Relaxed surfaces of LaCaNiN2 (Pnma)

Miller indices refer to the conventional cell with roughly a = 7.3 Å, b = 3.7 Å, c = 12.2 Å. A slab's termination, or an adsorbate's site, needn't be the most stable one. Unless it was free, the lattice is the bulk crystal's, which may come from another functional.

A (210) slab (16 Ca, 16 La, 32 N and 16 Ni atoms), relaxed in r2SCAN:
80
Lattice="10.4064 0 0 0 12.106 0 0 0 23.4927" pbc="T T F"
La 7.835 1.185 7.835
Ni 0.024 2.943 7.824
Ni 5.228 3.111 7.823
La 2.63 4.869 7.835
Ni 2.644 9.032 7.834
Ni 7.846 9.127 7.835
N 2.627 7.211 7.918
La 5.318 7.256 7.871
La 0.114 10.903 7.873
N 7.829 10.947 7.919
N 0.049 1.117 7.967
Ca 2.612 1.118 8.025
N 5.202 1.33 7.954
N 10.404 4.724 7.955
N 5.252 4.935 7.966
Ca 7.814 4.937 8.025
Ca 10.335 7.141 8.002
N 7.856 7.354 8.014
N 2.653 10.805 8.016
Ca 5.132 11.019 8.002
N 7.836 1.13 10.324
N 2.633 4.924 10.324
Ni 7.8 2.971 10.386
Ni 2.597 3.083 10.386
N 0 7.182 10.439
N 5.244 7.325 10.358
Ni 0.025 9.028 10.412
Ni 5.229 9.131 10.412
N 0.04 10.834 10.358
N 5.204 10.978 10.438
Ca 0.014 1.152 10.467
N 2.581 1.282 10.451
La 5.195 1.289 10.462
N 7.784 4.772 10.451
La 10.399 4.766 10.462
Ca 5.218 4.903 10.466
Ca 7.792 7.211 10.492
La 2.641 7.34 10.461
La 7.844 10.821 10.462
Ca 2.589 10.949 10.492
Ca 7.817 1.157 13.001
La 2.562 1.285 13.031
La 7.766 4.766 13.031
Ca 2.615 4.895 13
Ca 5.188 7.203 13.026
La 0.007 7.34 13.031
N 2.622 7.334 13.041
La 5.211 10.817 13.03
N 7.825 10.824 13.042
Ca 10.392 10.954 13.026
N 5.203 1.128 13.054
N 10.366 1.272 13.135
Ni 5.178 2.975 13.081
Ni 10.381 3.078 13.08
N 5.163 4.781 13.135
N 0 4.924 13.054
Ni 7.81 9.023 13.106
Ni 2.607 9.135 13.107
N 7.773 7.182 13.169
N 2.57 10.976 13.169
Ca 5.275 1.087 15.49
N 7.753 1.301 15.476
N 2.551 4.752 15.478
Ca 0.071 4.965 15.491
Ca 2.592 7.169 15.467
N 5.154 7.171 15.526
N 0.003 7.382 15.537
N 5.205 10.776 15.538
Ca 7.795 10.988 15.468
N 10.358 10.989 15.526
N 2.577 1.159 15.574
La 10.293 1.203 15.62
La 5.089 4.85 15.622
N 7.779 4.895 15.575
Ni 2.56 2.979 15.658
Ni 7.763 3.074 15.659
La 7.776 7.237 15.657
Ni 5.178 8.995 15.67
Ni 10.382 9.163 15.669
La 2.571 10.921 15.658
